Relaxed structures from a DFT study of one Xe atom in organosilicate glass (SiCOH) with CH2 as a quarter of its bridges (modelled as Si32C16O48H32)

They can include metastable forms, forms that only their symmetry keeps from distorting, and reference structures, such as a clean host or a free molecule. Many lattices were held, and may come from another functional. Learned potentials proposed many of the starting structures, and made any amorphous part.

A cell of the film with one added Xe (16 C, 32 H, 48 O, 32 Si and 1 Xe atoms), relaxed in r2SCAN+rVV10:
129
Lattice="12.0024 0.1335 0.069 0.1336 11.9619 -0.0575 0.0689 -0.0571 11.9627" pbc="T T T"
H 7.149 0.185 0.1
H 1.111 5.409 0.103
Si 3.213 9.583 0.061
C 4.751 8.582 0.343
H 4.385 7.541 0.406
O 10.476 10.117 0.364
C 8.219 11.831 0.513
O 5.245 2.764 0.612
H 8.72 0.762 0.664
O 6.399 4.989 1.449
Si 10.416 6.49 1.482
O 7.129 7.524 1.484
O 2.379 9.765 1.451
Si 5.952 8.645 1.748
Si 5.711 3.589 1.901
H 9.147 4.462 1.885
O 10.235 8.028 1.95
Si 10.488 9.615 1.895
O 11.886 6.019 2
O 6.656 10.078 2.035
Si 7.364 6.073 2.198
Si 7.903 11.126 2.181
C 9.101 5.487 2.273
O 11.912 9.998 2.534
O 6.792 2.7 2.692
Si 1.428 9.359 2.704
O 9.263 10.357 2.658
O 2.3 5.328 2.764
O 4.452 3.856 2.861
O 1.409 7.769 2.989
Si 0.971 6.208 3.097
O 5.174 8.178 3.115
H 9.334 5.439 3.347
O 7.444 0.251 3.39
O 6.831 6.229 3.747
H 4.269 11.724 3.67
Si 3.466 4.761 3.755
Si 7.175 1.759 3.952
H 9.135 3.157 4.029
O 1.949 10.129 4.015
Si 5.514 7.042 4.232
H 5.314 10.441 4.231
O 4.275 6.026 4.39
H 11.459 5.071 4.506
C 4.561 11.161 4.569
H 2.238 2.913 4.707
C 0.249 5.647 4.722
C 8.621 2.537 4.774
O 5.902 1.62 4.962
H 9.332 1.738 5.032
C 2.691 3.826 5.122
Si 3.058 10.266 5.173
H 11.755 6.614 5.303
Xe 9.556 8.662 5.363
O 5.822 7.737 5.665
O 3.429 8.779 5.721
Si 5.192 0.417 5.78
H 3.441 3.498 5.854
Si 1.349 4.793 5.956
H 9.643 5.586 6.043
H 7.908 5.855 6.175
Si 8.491 3.441 6.431
O 2.394 11.085 6.415
C 8.744 5.279 6.593
O 4.027 1.073 6.727
Si 4.666 8.303 6.657
O 6.421 11.697 6.738
O 0.506 3.776 6.929
O 1.968 5.965 6.888
H 11.109 0.215 6.972
H 6.108 3.579 7.132
O 9.793 2.821 7.215
H 9.544 11.802 7.22
Si 2.718 0.371 7.393
O 1.485 1.391 7.394
H 6.761 1.95 7.361
C 6.994 3.016 7.452
O 5.16 9.552 7.539
O 4.184 7.138 7.646
C 10.356 0.129 7.766
Si 6.309 10.617 7.959
Si 0.87 2.707 8.093
Si 2.687 6.73 8.098
O 7.717 9.853 8.089
H 11.306 6.293 8.22
Si 8.947 5.814 8.394
Si 10.104 1.846 8.475
O 8.378 7.34 8.509
O 1.816 8.034 8.486
O 10.187 9.304 8.597
H 1.23 10.602 8.592
H 10.982 4.684 8.802
O 3.195 11.818 8.829
O 11.565 2.408 9.019
C 10.72 5.736 8.972
Si 8.662 8.856 8.963
Si 10.838 10.776 8.959
O 1.997 3.314 9.072
Si 7.408 3.344 9.222
O 8.008 4.864 9.349
O 2.861 5.797 9.388
C 0.57 10.34 9.425
C 5.913 11.388 9.589
H 6.4 0.331 9.719
C 8.749 2.143 9.749
Si 1.169 8.649 9.857
H 8.312 1.175 10.009
O 6.048 3.221 10.129
Si 4.205 11.883 10.103
Si 2.333 4.48 10.159
H 0.802 11.045 10.233
O 9.949 11.368 10.213
H 6.308 10.707 10.354
O 12.071 7.736 10.493
Si 11.492 6.211 10.6
O 4.115 1.454 10.653
H 9.222 2.505 10.674
C 8.377 9.076 10.78
O 3.61 3.973 11.029
O 2.348 8.713 10.983
H 7.306 9.059 10.997
Si 4.782 2.86 11.059
C 0.834 4.901 11.125
H 8.791 8.192 11.286
O 3.646 10.965 11.331
H 0.336 3.965 11.422
H 5.377 8.541 11.358
Si 9.262 10.572 11.443
O 10.399 6.259 11.834
